Relaxed structures from a DFT study of the reaction O-H* + AlCl3 → O-AlCl2* + HCl (first ligand exchange) on amorphous SiO2 with 4.1 OH per nm²

They can include metastable forms and reference structures, such as a clean host or a free molecule. Learned potentials proposed many of the starting structures, and made any amorphous part.

A slab (AlCl3H12O60Si29), relaxed in r2SCAN+rVV10 with the first 34 atoms held:
105
Lattice="12.0481 0 0 -0.1842 12.0409 0 0 0 25" pbc="T T F"
H 6.495 8.504 6
H 1.397 2.37 6.221
H 5.891 4.253 6.189
H 11.44 11.547 6.235
O 0.269 11.591 6.618
O 0.771 2.226 6.933
O 8.161 3.645 7.092
H 10.633 4.226 7.212
Si 6.606 3.958 7.436
Si 6.571 8.685 7.449
Si 0.771 0.764 7.654
O 7.192 10.182 7.744
H 2.94 4.14 7.884
Si 9.444 3.98 8.027
O 5.941 2.668 8.148
O 7.549 7.546 8.092
O 5.076 8.57 8.086
O 2.237 0.405 8.21
O 6.488 5.182 8.481
O 9.145 0.083 8.704
O 11.695 0.874 8.784
O 9.067 5.368 8.81
O 3.884 10.753 8.875
O 9.703 2.679 8.951
Si 7.654 6.183 8.968
Si 7.948 10.878 9.001
Si 3.326 0.06 9.347
Si 10.2 1.178 9.301
Si 4.285 9.267 9.312
O 8.806 9.659 9.647
O 2.968 8.441 9.835
O 6.863 11.426 10.101
O 5.329 9.28 10.562
O 2.308 11.819 10.685
Si 3.009 4.291 9.335
O 2.979 5.885 9.491
O 4.472 1.166 9.661
Si 5.366 2.517 9.672
O 4.39 3.754 9.985
O 1.812 3.561 10.151
O 7.301 6.415 10.53
Si 2.837 7.029 10.591
O 6.526 2.622 10.826
O 10.354 1.088 10.9
Si 9.207 9.459 11.208
O 1.402 6.819 11.324
O 10.708 9.942 11.475
O 11.734 3.277 11.553
O 4.128 7.04 11.588
Si 1.303 3.304 11.672
O 8.993 7.945 11.7
Si 7.12 11.485 11.705
O 9.057 3.178 11.761
Si 10.465 2.353 11.914
Si 4.956 8.411 11.916
O 7.973 0.859 12.048
Si 7.629 2.433 12.004
Si 7.639 7.086 11.95
Si 2.009 0.276 12.144
O 8.196 10.357 12.094
O 1.941 1.906 12.224
O 0.339 11.756 12.364
O 6.407 8.009 12.487
O 1.708 4.577 12.621
O 5.886 11.328 12.739
Si 1.193 6.114 12.78
Si 11.446 10.529 12.788
O 3.981 9.272 12.866
O 7.909 6.044 13.153
O 0.263 9.282 13.347
O 2.77 11.629 13.27
O 10.727 1.804 13.398
O 11.724 6.118 13.398
O 7.207 2.756 13.544
O 1.977 7.154 13.764
O 10.347 11.161 13.819
Si 3.381 10.295 13.971
Si 1.199 8.455 14.389
Si 5.978 11.282 14.39
Si 10.404 0.627 14.461
H 8.042 10.413 14.568
Si 8.224 6.505 14.689
O 9.675 7.266 14.665
Si 7.507 1.812 14.848
Si 11.163 6.689 14.822
O 8.857 0.911 14.878
O 2.302 9.507 14.896
O 7.141 10.25 14.873
O 4.584 10.719 14.945
O 6.317 0.736 14.967
H 7.014 8.358 15.172
O 7.094 7.409 15.358
O 0.141 7.782 15.435
O 8.536 5.195 15.603
O 11.428 0.625 15.69
H 7.99 4.383 15.746
Cl 1.231 3.299 15.768
H 9.972 5.175 15.91
O 10.985 5.43 15.902
H 11.829 1.451 15.99
O 7.508 2.859 16.098
H 8.047 2.629 16.866
Al 11.975 4.385 17.053
Cl 10.417 3.122 17.803
Cl 0.873 5.638 18.427

A slab (AlCl3H12O60Si29), relaxed in r2SCAN+rVV10 with the first 34 atoms held:
105
Lattice="12.0481 0 0 -0.1842 12.0409 0 0 0 25" pbc="T T F"
H 6.495 8.504 6
H 1.397 2.37 6.221
H 5.891 4.253 6.189
H 11.44 11.547 6.235
O 0.269 11.591 6.618
O 0.771 2.226 6.933
O 8.161 3.645 7.092
H 10.633 4.226 7.212
Si 6.606 3.958 7.436
Si 6.571 8.685 7.449
Si 0.771 0.764 7.654
O 7.192 10.182 7.744
H 2.94 4.14 7.884
Si 9.444 3.98 8.027
O 5.941 2.668 8.148
O 7.549 7.546 8.092
O 5.076 8.57 8.086
O 2.237 0.405 8.21
O 6.488 5.182 8.481
O 9.145 0.083 8.704
O 11.695 0.874 8.784
O 9.067 5.368 8.81
O 3.884 10.753 8.875
O 9.703 2.679 8.951
Si 7.654 6.183 8.968
Si 7.948 10.878 9.001
Si 3.326 0.06 9.347
Si 10.2 1.178 9.301
Si 4.285 9.267 9.312
O 8.806 9.659 9.647
O 2.968 8.441 9.835
O 6.863 11.426 10.101
O 5.329 9.28 10.562
O 2.308 11.819 10.685
Si 3.003 4.288 9.334
O 2.97 5.882 9.49
O 4.473 1.165 9.661
Si 5.363 2.518 9.67
O 4.384 3.753 9.985
O 1.804 3.553 10.143
O 7.303 6.417 10.53
Si 2.835 7.028 10.589
O 6.528 2.627 10.818
O 10.347 1.084 10.902
Si 9.207 9.462 11.209
O 1.399 6.827 11.32
O 10.706 9.951 11.479
O 11.734 3.264 11.563
O 4.129 7.036 11.582
Si 1.303 3.3 11.669
O 8.992 7.949 11.705
Si 7.116 11.484 11.704
O 9.057 3.173 11.773
Si 10.463 2.343 11.925
Si 4.955 8.408 11.914
Si 7.622 2.437 12.002
Si 7.639 7.086 11.952
Si 2.013 0.278 12.145
O 7.958 0.86 12.057
O 8.196 10.362 12.096
O 1.951 1.908 12.222
O 0.341 11.762 12.365
O 6.404 8.006 12.49
O 1.712 4.583 12.602
O 5.879 11.312 12.733
Si 1.192 6.116 12.773
Si 11.444 10.54 12.791
O 3.974 9.265 12.861
O 7.911 6.039 13.151
O 2.774 11.626 13.269
O 10.72 1.793 13.41
O 11.723 6.118 13.389
O 0.256 9.289 13.35
O 7.179 2.77 13.534
O 1.974 7.157 13.758
O 10.352 11.175 13.827
Si 3.377 10.288 13.968
Si 1.195 8.456 14.385
Si 5.971 11.269 14.383
Si 10.37 0.631 14.48
H 8.033 10.387 14.521
Si 8.229 6.482 14.691
O 9.676 7.252 14.67
Si 7.46 1.822 14.835
Si 11.167 6.684 14.816
O 8.82 0.94 14.875
O 2.297 9.506 14.896
O 7.144 10.25 14.87
O 4.584 10.698 14.945
O 6.286 0.729 14.95
H 7.007 8.325 15.181
O 7.098 7.379 15.372
O 0.14 7.779 15.432
O 8.55 5.167 15.593
O 11.347 0.614 15.746
Cl 1.429 3.498 15.713
H 7.986 4.374 15.754
H 10.016 5.149 15.918
O 11.013 5.423 15.899
O 7.418 2.873 16.083
H 11.344 1.355 16.367
H 7.775 2.586 16.929
Al 0.039 4.411 17.011
Cl 10.592 3.026 17.711
Cl 0.823 5.672 18.481

A slab (AlCl3H12O60Si29), relaxed in r2SCAN+rVV10 with the first 34 atoms held:
105
Lattice="12.0481 0 0 -0.1842 12.0409 0 0 0 25" pbc="T T F"
H 6.495 8.504 6
H 1.397 2.37 6.221
H 5.891 4.253 6.189
H 11.44 11.547 6.236
O 0.269 11.591 6.618
O 0.771 2.226 6.933
O 8.161 3.645 7.092
H 10.633 4.226 7.212
Si 6.606 3.958 7.436
Si 6.571 8.685 7.449
Si 0.771 0.764 7.654
O 7.192 10.182 7.744
H 2.94 4.14 7.884
Si 9.444 3.98 8.027
O 5.941 2.668 8.148
O 7.549 7.546 8.092
O 5.076 8.57 8.086
O 2.237 0.405 8.21
O 6.488 5.182 8.481
O 9.145 0.083 8.704
O 11.695 0.874 8.784
O 9.067 5.368 8.81
O 3.884 10.753 8.875
O 9.703 2.679 8.951
Si 7.654 6.183 8.968
Si 7.948 10.878 9.001
Si 3.326 0.06 9.347
Si 10.2 1.178 9.301
Si 4.285 9.267 9.312
O 8.806 9.659 9.647
O 2.968 8.441 9.835
O 6.863 11.426 10.101
O 5.329 9.28 10.562
O 2.308 11.819 10.685
Si 3.01 4.297 9.331
O 3.004 5.892 9.464
O 4.472 1.165 9.662
Si 5.361 2.519 9.665
O 4.382 3.75 9.986
O 1.806 3.59 10.158
O 7.311 6.421 10.532
Si 2.848 7.022 10.577
O 6.531 2.64 10.802
O 10.339 1.083 10.902
Si 9.202 9.471 11.214
O 1.409 6.792 11.29
O 11.733 3.26 11.55
O 10.695 9.976 11.491
O 4.135 7.032 11.579
Si 1.3 3.307 11.674
O 8.993 7.958 11.714
Si 7.106 11.482 11.708
O 9.056 3.175 11.769
Si 10.461 2.345 11.921
Si 4.957 8.406 11.914
Si 7.617 2.446 11.987
Si 7.646 7.085 11.959
Si 2.012 0.28 12.142
O 7.934 0.868 12.052
O 8.196 10.372 12.099
O 1.955 1.914 12.219
O 0.336 11.778 12.359
O 6.405 8 12.495
O 1.684 4.571 12.646
O 5.872 11.296 12.737
Si 1.173 6.12 12.753
Si 11.441 10.559 12.8
O 3.966 9.259 12.855
O 7.921 6.028 13.147
O 11.702 6.154 13.342
O 0.251 9.303 13.346
O 2.764 11.622 13.268
O 10.725 1.806 13.409
O 7.155 2.793 13.512
O 1.961 7.16 13.735
O 10.384 11.205 13.866
Si 3.365 10.279 13.964
Si 1.177 8.453 14.375
Si 5.951 11.267 14.391
Si 10.343 0.664 14.49
Si 8.242 6.422 14.7
O 9.691 7.161 14.725
H 8.036 10.477 14.704
O 8.77 0.939 14.804
Si 7.413 1.813 14.79
Si 11.199 6.615 14.836
O 6.225 0.751 14.91
O 2.286 9.496 14.89
O 7.118 10.263 14.905
O 4.566 10.688 14.945
H 7.02 8.257 15.213
O 7.107 7.309 15.388
O 0.138 7.772 15.427
O 8.406 5.022 15.549
O 11.243 0.743 15.811
O 11.149 5.314 15.813
H 7.679 3.794 15.851
H 9.299 4.9 15.933
O 7.395 2.827 16.098
H 10.988 1.363 16.51
H 11.724 5.222 16.575
Cl 9.973 2.96 17.812
Al 7.876 2.441 17.865
Cl 7.572 0.37 18.033
Cl 6.759 3.764 19.035

A slab (AlCl3H12O60Si29), relaxed in r2SCAN+rVV10 with the first 34 atoms held:
105
Lattice="12.0481 0 0 -0.1842 12.0409 0 0 0 25" pbc="T T F"
H 6.495 8.504 6
H 1.397 2.37 6.221
H 5.891 4.253 6.189
H 11.44 11.547 6.236
O 0.269 11.59 6.618
O 0.771 2.226 6.933
O 8.161 3.645 7.092
H 10.634 4.226 7.212
Si 6.606 3.958 7.436
Si 6.571 8.685 7.449
Si 0.771 0.764 7.654
O 7.192 10.182 7.744
H 2.94 4.14 7.884
Si 9.444 3.98 8.027
O 5.941 2.668 8.148
O 7.549 7.546 8.092
O 5.076 8.57 8.086
O 2.237 0.405 8.21
O 6.488 5.182 8.481
O 9.145 0.083 8.704
O 11.695 0.874 8.784
O 9.067 5.368 8.81
O 3.884 10.753 8.875
O 9.703 2.679 8.951
Si 7.654 6.183 8.968
Si 7.948 10.878 9
Si 3.326 0.06 9.346
Si 10.2 1.178 9.301
Si 4.285 9.267 9.312
O 8.806 9.659 9.647
O 2.968 8.441 9.835
O 6.863 11.426 10.101
O 5.329 9.28 10.562
O 2.308 11.819 10.685
Si 3.01 4.298 9.331
O 3.004 5.893 9.464
O 4.472 1.165 9.662
Si 5.361 2.519 9.666
O 4.382 3.751 9.987
O 1.806 3.591 10.158
O 7.312 6.421 10.532
Si 2.849 7.022 10.578
O 6.53 2.64 10.801
O 10.34 1.083 10.902
Si 9.202 9.47 11.214
O 1.409 6.791 11.291
O 11.733 3.26 11.549
O 10.695 9.976 11.491
O 4.134 7.032 11.579
Si 1.3 3.307 11.674
O 8.994 7.958 11.714
Si 7.107 11.482 11.708
O 9.056 3.175 11.767
Si 10.461 2.345 11.92
Si 4.958 8.406 11.915
Si 7.618 2.447 11.985
Si 7.646 7.085 11.959
Si 2.012 0.281 12.142
O 7.934 0.869 12.051
O 8.196 10.372 12.099
O 1.956 1.914 12.219
O 0.336 11.779 12.358
O 6.405 8.001 12.494
O 1.685 4.571 12.648
O 5.873 11.298 12.738
Si 1.174 6.12 12.755
Si 11.442 10.559 12.799
O 3.967 9.26 12.856
O 7.921 6.029 13.149
O 11.706 6.152 13.348
O 0.252 9.303 13.345
O 2.764 11.622 13.268
O 10.724 1.807 13.409
O 7.158 2.795 13.511
O 1.963 7.161 13.736
O 10.386 11.205 13.866
Si 3.366 10.28 13.963
Si 1.178 8.454 14.374
Si 5.951 11.27 14.392
Si 10.343 0.664 14.489
Si 8.239 6.429 14.701
O 9.691 7.164 14.725
H 8.037 10.494 14.73
O 8.769 0.936 14.804
Si 7.415 1.815 14.789
Si 11.198 6.617 14.84
O 6.225 0.756 14.909
O 2.286 9.497 14.89
O 7.118 10.268 14.909
O 4.566 10.691 14.945
H 7.025 8.273 15.209
O 7.105 7.323 15.383
O 0.14 7.774 15.427
O 8.399 5.032 15.556
O 11.242 0.745 15.81
H 7.679 3.798 15.849
O 11.129 5.328 15.83
H 9.287 4.917 15.952
O 7.399 2.83 16.096
H 10.98 1.358 16.514
H 11.764 5.176 16.532
Cl 9.974 2.955 17.817
Al 7.876 2.446 17.864
Cl 7.561 0.378 18.037
Cl 6.763 3.783 19.023

A slab (AlCl2H11O60Si29), relaxed in r2SCAN+rVV10 with the first 34 atoms held:
103
Lattice="12.0481 0 0 -0.1842 12.0409 0 0 0 25" pbc="T T F"
H 6.495 8.504 6
H 1.397 2.37 6.221
H 5.891 4.253 6.189
H 11.44 11.547 6.236
O 0.269 11.59 6.618
O 0.771 2.226 6.933
O 8.161 3.645 7.092
H 10.634 4.226 7.212
Si 6.606 3.958 7.436
Si 6.571 8.685 7.449
Si 0.771 0.764 7.654
O 7.192 10.182 7.744
H 2.94 4.14 7.884
Si 9.444 3.98 8.027
O 5.941 2.668 8.148
O 7.549 7.546 8.092
O 5.076 8.57 8.086
O 2.237 0.405 8.21
O 6.488 5.182 8.481
O 9.145 0.083 8.704
O 11.695 0.874 8.784
O 9.067 5.368 8.81
O 3.884 10.753 8.875
O 9.703 2.679 8.951
Si 7.654 6.183 8.968
Si 7.948 10.878 9
Si 3.326 0.06 9.346
Si 10.2 1.178 9.301
Si 4.285 9.267 9.312
O 8.806 9.659 9.647
O 2.968 8.441 9.835
O 6.863 11.426 10.101
O 5.329 9.28 10.562
O 2.308 11.819 10.685
Si 3.011 4.302 9.331
O 3.011 5.897 9.463
O 4.471 1.164 9.66
Si 5.357 2.517 9.662
O 4.383 3.75 9.987
O 1.806 3.6 10.156
O 7.326 6.406 10.541
Si 2.843 7.023 10.579
O 6.533 2.624 10.79
O 10.342 1.094 10.903
Si 9.2 9.473 11.216
O 1.402 6.788 11.286
O 11.736 3.274 11.547
O 10.683 9.999 11.498
O 4.13 7.033 11.581
O 9.049 3.187 11.75
Si 1.305 3.322 11.675
O 8.996 7.959 11.719
Si 7.108 11.489 11.703
Si 10.459 2.365 11.91
Si 4.957 8.404 11.914
Si 7.619 2.444 11.974
Si 7.653 7.079 11.966
Si 2.011 0.292 12.14
O 7.951 0.867 12.059
O 8.181 10.364 12.102
O 1.962 1.926 12.213
O 0.327 11.81 12.363
O 6.406 7.988 12.491
O 1.694 4.583 12.646
O 5.865 11.316 12.721
Si 1.175 6.132 12.764
Si 11.43 10.591 12.806
O 3.981 9.269 12.857
O 7.939 6.042 13.183
O 0.253 9.348 13.347
O 2.767 11.631 13.262
O 10.7 1.841 13.406
O 11.717 6.153 13.373
O 7.139 2.801 13.487
O 1.966 7.197 13.716
O 10.353 11.242 13.858
Si 3.37 10.289 13.959
Si 1.174 8.478 14.371
Si 5.955 11.278 14.369
Si 10.332 0.702 14.49
H 8.028 10.419 14.519
Si 8.265 6.511 14.712
O 9.716 7.212 14.742
Si 7.395 1.86 14.796
O 6.244 0.75 14.911
O 8.778 1.019 14.871
Si 11.226 6.607 14.883
O 2.292 9.515 14.887
O 7.14 10.282 14.871
O 4.576 10.701 14.939
H 7.038 8.346 15.221
O 7.115 7.392 15.378
O 0.145 7.811 15.421
H 7.826 4.368 15.708
O 8.463 5.149 15.674
O 11.284 0.758 15.779
O 11.199 5.374 15.889
O 7.262 2.931 16.025
H 11.159 1.48 16.406
H 7.711 2.692 16.851
Al 9.874 5.044 16.93
Cl 9.867 3.036 17.68
Cl 9.444 6.474 18.395

A slab (AlCl2H11O60Si29), relaxed in r2SCAN+rVV10 with the first 34 atoms held:
103
Lattice="12.0481 0 0 -0.1842 12.0409 0 0 0 25" pbc="T T F"
H 6.495 8.504 6
H 1.397 2.37 6.221
H 5.891 4.253 6.189
H 11.44 11.547 6.235
O 0.269 11.591 6.618
O 0.771 2.226 6.933
O 8.161 3.645 7.092
H 10.633 4.226 7.212
Si 6.606 3.958 7.436
Si 6.571 8.685 7.449
Si 0.771 0.764 7.654
O 7.192 10.182 7.744
H 2.94 4.14 7.884
Si 9.444 3.98 8.027
O 5.941 2.668 8.148
O 7.549 7.546 8.092
O 5.076 8.57 8.086
O 2.237 0.405 8.21
O 6.488 5.182 8.481
O 9.145 0.083 8.704
O 11.695 0.874 8.784
O 9.067 5.368 8.81
O 3.884 10.753 8.875
O 9.703 2.679 8.951
Si 7.654 6.183 8.968
Si 7.948 10.878 9.001
Si 3.326 0.06 9.347
Si 10.2 1.178 9.301
Si 4.285 9.267 9.312
O 8.806 9.659 9.647
O 2.968 8.441 9.835
O 6.863 11.426 10.101
O 5.329 9.28 10.562
O 2.308 11.819 10.685
Si 3.016 4.299 9.331
O 3.013 5.895 9.461
O 4.469 1.165 9.658
Si 5.365 2.514 9.666
O 4.384 3.747 9.987
O 1.806 3.612 10.166
O 7.329 6.413 10.54
Si 2.853 7.023 10.574
O 6.536 2.618 10.791
O 10.354 1.094 10.902
Si 9.198 9.47 11.215
O 1.407 6.791 11.285
O 10.684 9.998 11.496
O 11.727 3.281 11.552
O 4.131 7.031 11.582
Si 1.293 3.317 11.675
O 9.005 7.956 11.72
Si 7.111 11.49 11.705
O 9.045 3.182 11.762
Si 10.451 2.362 11.917
Si 4.965 8.403 11.912
O 7.966 0.862 12.041
Si 7.612 2.436 11.994
Si 7.66 7.075 11.973
Si 2.017 0.29 12.142
O 8.18 10.358 12.099
O 1.954 1.925 12.216
O 0.341 11.795 12.376
O 6.409 7.99 12.488
O 1.673 4.58 12.665
O 5.87 11.313 12.725
Si 1.181 6.133 12.752
O 3.968 9.261 12.845
Si 11.414 10.599 12.807
O 7.944 6.041 13.182
O 2.785 11.64 13.261
O 10.719 1.837 13.408
O 11.709 6.152 13.372
O 0.221 9.334 13.359
O 7.114 2.783 13.489
O 1.953 7.191 13.725
O 10.34 11.247 13.855
Si 3.394 10.298 13.95
Si 1.188 8.5 14.358
Si 5.974 11.284 14.378
Si 10.294 0.709 14.492
H 8.056 10.454 14.554
Si 8.215 6.456 14.745
O 9.676 7.239 14.734
O 8.75 1.031 14.842
Si 11.176 6.73 14.798
O 6.231 0.742 14.925
Si 7.356 1.894 14.856
O 2.297 9.53 14.876
O 7.16 10.281 14.866
O 4.598 10.674 14.935
H 7.045 8.358 15.166
O 7.088 7.409 15.359
O 0.155 7.814 15.422
O 8.436 5.157 15.675
O 11.244 0.755 15.787
O 11.143 5.446 15.906
H 7.421 3.777 15.965
O 7.174 2.848 16.122
H -0.065 5.104 16.237
H 11.053 1.429 16.451
Al 9.608 5.041 16.954
Cl 10.155 3.141 17.7
Cl 9.484 6.558 18.384
